Relaxed structures: Cmcm HfSi2(021) on Fm-3m MgO(100)

3 cells of HfSi2(021) on 10 of MgO(100), with [11-2] along [010]; the film is strained by +1.1% and −2.7% in the plane and +0.9% along its normal. The learned potential PET-MAD placed the film on the substrate, for up to three pairs of terminations. DFT then relaxed up to 6 Å on each side of the interface, with the rest of the substrate held and the rest of the film rigid, and the same atoms of each slab alone.

The interface (24 Hf, 90 Mg, 90 O and 48 Si atoms), relaxed in r2SCAN+rVV10:
252
Lattice="-5.9181 5.9181 0 -8.8772 -5.9181 0 0 0 44.8" pbc="T T F"
O -7.4 -4.439 6.741
O -10.359 -1.48 6.741
O -7.4 -1.48 6.741
O -4.441 -1.48 6.741
O -10.359 1.479 6.741
O -7.4 1.479 6.741
O -4.441 1.479 6.741
O -1.482 1.479 6.741
O -7.4 4.438 6.741
O -4.441 4.438 6.741
Mg -8.88 -2.959 6.757
Mg -5.921 -2.959 6.757
Mg -11.839 0 6.757
Mg -8.88 0 6.757
Mg -5.921 0 6.757
Mg -2.962 0 6.757
Mg -0.003 0 6.757
Mg -8.88 2.959 6.757
Mg -5.921 2.959 6.757
Mg -2.962 2.959 6.757
Mg -7.4 -4.439 8.845
Mg -10.359 -1.48 8.845
Mg -7.4 -1.48 8.845
Mg -4.441 -1.48 8.845
Mg -10.359 1.479 8.845
Mg -7.4 1.479 8.845
Mg -4.441 1.479 8.845
Mg -1.482 1.479 8.845
Mg -7.4 4.439 8.845
Mg -4.441 4.439 8.845
O -8.88 -2.96 8.864
O -5.921 -2.96 8.864
O -11.839 -0.001 8.864
O -8.88 -0.001 8.864
O -5.921 0 8.864
O -2.962 0 8.864
O -0.003 0 8.864
O -8.88 2.958 8.864
O -5.921 2.958 8.864
O -2.962 2.958 8.864
Mg -8.879 -2.959 10.94
Mg -5.92 -2.959 10.94
Mg -11.838 0 10.94
Mg -8.879 0 10.94
Mg -5.92 0 10.94
Mg -2.961 0 10.94
Mg -0.002 0 10.94
Mg -8.879 2.959 10.94
Mg -5.92 2.959 10.94
Mg -2.961 2.959 10.94
O -7.399 -4.439 10.957
O -10.358 -1.48 10.957
O -7.4 -1.48 10.957
O -4.44 -1.48 10.957
O -10.359 1.479 10.957
O -7.4 1.479 10.957
O -4.44 1.479 10.957
O -1.481 1.479 10.957
O -7.4 4.438 10.957
O -4.44 4.438 10.957
Mg -7.398 -4.439 13.04
O -8.877 -2.959 13.04
O -5.918 -2.959 13.04
Mg -10.357 -1.479 13.04
Mg -7.398 -1.479 13.04
Mg -4.439 -1.48 13.04
O -11.836 0 13.04
O -8.877 0 13.04
O -5.918 0 13.04
O -2.959 0 13.04
O 0 0 13.04
Mg -10.357 1.479 13.04
Mg -7.398 1.48 13.04
Mg -4.439 1.48 13.04
Mg -1.479 1.48 13.04
O -8.877 2.959 13.04
O -5.918 2.959 13.04
O -2.959 2.959 13.04
Mg -7.398 4.439 13.04
Mg -4.439 4.439 13.04
O -7.398 -4.439 15.132
Mg -8.877 -2.959 15.132
Mg -5.918 -2.959 15.132
O -10.357 -1.479 15.132
O -7.398 -1.479 15.132
O -4.439 -1.48 15.132
Mg -11.836 0 15.132
Mg -8.877 0 15.132
Mg -5.918 0 15.132
Mg -2.959 0 15.132
Mg 0 0 15.132
O -10.357 1.479 15.132
O -7.398 1.48 15.132
O -4.439 1.48 15.132
O -1.479 1.48 15.132
Mg -8.877 2.959 15.132
Mg -5.918 2.959 15.132
Mg -2.959 2.959 15.132
O -7.398 4.439 15.132
O -4.439 4.439 15.132
Mg -7.398 -4.439 17.224
O -8.877 -2.959 17.224
O -5.918 -2.959 17.224
Mg -10.357 -1.479 17.224
Mg -7.398 -1.479 17.224
Mg -4.439 -1.48 17.224
O -11.836 0 17.224
O -8.877 0 17.224
O -5.918 0 17.224
O -2.959 0 17.224
O 0 0 17.224
Mg -10.357 1.479 17.224
Mg -7.398 1.48 17.224
Mg -4.439 1.48 17.224
Mg -1.48 1.48 17.224
O -8.877 2.959 17.224
O -5.918 2.959 17.224
O -2.959 2.959 17.224
Mg -7.398 4.439 17.224
Mg -4.439 4.439 17.224
Mg -8.877 -5.917 19.315
O -10.35 -4.44 19.328
O -7.399 -4.443 19.309
Mg -8.878 -2.956 19.323
Mg -5.913 -2.953 19.322
O -10.356 -1.481 19.326
O -7.396 -1.486 19.321
O -4.434 -1.479 19.327
Mg -11.834 -0.008 19.322
Mg -8.871 0.001 19.329
Mg -5.921 0.001 19.33
Mg -2.96 0.009 19.326
O -10.359 1.481 19.326
O -7.396 1.488 19.322
O -4.439 1.481 19.328
Mg -8.878 2.957 19.324
Mg -5.916 2.959 19.325
Mg -2.96 2.958 19.332
O -7.393 4.447 19.315
O -4.445 4.442 19.327
Mg -7.39 -4.437 21.349
O -8.843 -2.991 21.441
O -5.932 -2.982 21.436
Mg -10.354 -1.487 21.422
Mg -7.396 -1.475 21.439
Mg -4.435 -1.467 21.431
O -11.872 0.015 21.431
O -8.876 -0.003 21.406
O -5.915 0.002 21.41
O -2.923 -0.01 21.44
Mg -10.357 1.465 21.427
Mg -7.395 1.48 21.438
Mg -4.444 1.486 21.431
O -8.859 2.988 21.432
O -5.945 2.997 21.447
O -2.962 2.958 21.412
Mg -7.396 4.447 21.364
O -8.872 -5.91 21.471
Mg -10.355 -4.423 21.452
Mg -4.438 4.429 21.451
O -10.366 -1.492 23.447
O -10.314 -4.432 23.524
Mg -5.871 -2.911 23.542
O -7.384 -1.5 23.5
O -4.405 -1.471 23.483
O -10.379 1.45 23.467
O -7.415 1.519 23.49
O -4.447 1.478 23.467
Mg -8.912 2.9 23.528
O -4.469 4.453 23.523
Mg -8.86 -5.896 23.559
Mg -8.92 -2.889 23.596
Mg -11.766 -0.077 23.556
Mg -8.867 -0.006 23.568
Mg -5.933 0.007 23.577
Mg -3.016 0.078 23.562
Mg -5.868 2.901 23.614
Mg -2.964 2.964 23.592
O -7.356 -4.455 23.917
O -7.416 4.52 23.888
Si -7.223 -4.767 25.732
Si -7.326 4.755 25.716
Si -10.193 3.043 26.052
Si -9.274 -1.665 26.388
Si -3.341 2.255 26.379
Si -6.27 0.269 26.451
Hf -4.807 4.497 26.964
Hf -9.633 -4.446 27.105
Hf -10.735 0.527 27.073
Hf -7.743 2.467 27.12
Hf -6.677 -2.432 27.246
Hf -3.696 -0.464 27.261
Si -11.121 -2.092 27.89
Si -8.154 -0.135 27.916
Si -5.174 1.874 27.904
Si -13.071 0.875 28.232
Si -7.108 4.821 28.231
Si -10.083 2.833 28.333
Si -8.314 -3.238 29.193
Si -5.336 -1.226 29.224
Si -2.325 0.72 29.2
Si -10.147 -0.368 29.613
Si -7.169 1.606 29.636
Si -4.224 3.603 29.586
Hf -14.558 -0.056 30.283
Hf -11.617 1.899 30.285
Hf -8.62 3.892 30.286
Hf -10.576 -2.954 30.565
Hf -7.619 -0.99 30.57
Hf -4.634 0.998 30.561
Si -12.035 -0.684 31.216
Si -9.077 1.29 31.218
Si -6.103 3.268 31.215
Si -7.977 -3.728 31.582
Si -5.018 -1.755 31.582
Si -2.059 0.218 31.582
Si -9.155 -1.869 32.535
Si -6.196 0.104 32.535
Si -3.236 2.076 32.535
Si -11.013 1.006 32.876
Si -8.054 2.978 32.876
Si -5.095 4.951 32.876
Hf -9.516 -4.612 33.549
Hf -6.557 -2.64 33.549
Hf -3.598 -0.667 33.549
Hf -11.465 -1.575 33.82
Hf -8.506 0.398 33.82
Hf -5.547 2.371 33.82
Si -12.919 0.693 34.479
Si -9.96 2.666 34.479
Si -7.001 4.638 34.479
Si -8.838 -2.383 34.884
Si -5.879 -0.41 34.884
Si -2.92 1.562 34.884
Si -10.014 -0.535 35.836
Si -7.055 1.437 35.836
Si -4.096 3.41 35.836
Si -8.977 -5.463 36.199
Si -6.018 -3.49 36.199
Si -3.059 -1.518 36.199
Hf -10.443 -3.165 36.88
Hf -7.484 -1.192 36.88
Hf -4.525 0.781 36.88
Hf -12.361 -0.182 37.036
Hf -9.402 1.791 37.036
Hf -6.442 3.764 37.036
Si -7.871 -3.905 37.746
Si -4.912 -1.933 37.746
Si -1.953 0.04 37.746
Si -9.914 -0.686 38.167
Si -6.955 1.287 38.167
Si -3.996 3.26 38.167

The strained slab of Cmcm HfSi2(021) alone (24 Hf and 48 Si atoms), relaxed in r2SCAN+rVV10:
72
Lattice="-5.9181 5.9181 0 -8.8772 -5.9181 0 0 0 25.6" pbc="T T F"
Si -13.13 1.085 6.694
Si -10.171 3.058 6.694
Si -7.212 5.03 6.694
Si -9.262 -1.615 7.082
Si -6.303 0.358 7.082
Si -3.344 2.33 7.082
Hf -10.687 0.577 7.826
Hf -7.728 2.549 7.827
Hf -4.769 4.522 7.827
Hf -9.624 -4.335 7.959
Hf -6.665 -2.362 7.959
Hf -3.706 -0.389 7.959
Si -11.093 -2.037 8.646
Si -8.134 -0.064 8.646
Si -5.175 1.908 8.646
Si -13.041 0.959 9.013
Si -10.082 2.932 9.013
Si -7.123 4.904 9.013
Si -8.287 -3.132 9.955
Si -5.328 -1.159 9.955
Si -2.369 0.813 9.955
Si -10.115 -0.313 10.356
Si -7.156 1.66 10.356
Si -4.197 3.632 10.355
Hf -14.537 -0.009 11.02
Hf -11.578 1.964 11.02
Hf -8.619 3.936 11.02
Hf -10.557 -2.896 11.322
Hf -7.598 -0.923 11.322
Hf -4.639 1.049 11.322
Si -12.017 -0.625 11.962
Si -9.058 1.348 11.962
Si -6.099 3.321 11.962
Si -7.962 -3.671 12.325
Si -5.003 -1.698 12.325
Si -2.043 0.274 12.325
Si -9.139 -1.813 13.277
Si -6.18 0.16 13.277
Si -3.221 2.133 13.277
Si -10.997 1.062 13.618
Si -8.038 3.034 13.618
Si -5.079 5.007 13.618
Hf -9.5 -4.556 14.291
Hf -6.541 -2.583 14.291
Hf -3.582 -0.611 14.291
Hf -11.45 -1.518 14.562
Hf -8.491 0.454 14.562
Hf -5.532 2.427 14.562
Si -12.904 0.749 15.221
Si -9.945 2.722 15.221
Si -6.986 4.695 15.221
Si -8.823 -2.327 15.627
Si -5.864 -0.354 15.627
Si -2.905 1.619 15.627
Si -9.999 -0.479 16.578
Si -7.04 1.494 16.578
Si -4.08 3.466 16.578
Si -8.961 -5.407 16.942
Si -6.002 -3.434 16.942
Si -3.043 -1.461 16.942
Hf -10.428 -3.109 17.622
Hf -7.469 -1.136 17.622
Hf -4.51 0.837 17.622
Hf -12.345 -0.125 17.778
Hf -9.386 1.847 17.778
Hf -6.427 3.82 17.778
Si -7.856 -3.849 18.488
Si -4.897 -1.876 18.488
Si -1.938 0.097 18.488
Si -9.898 -0.629 18.91
Si -6.939 1.343 18.91
Si -3.98 3.316 18.91
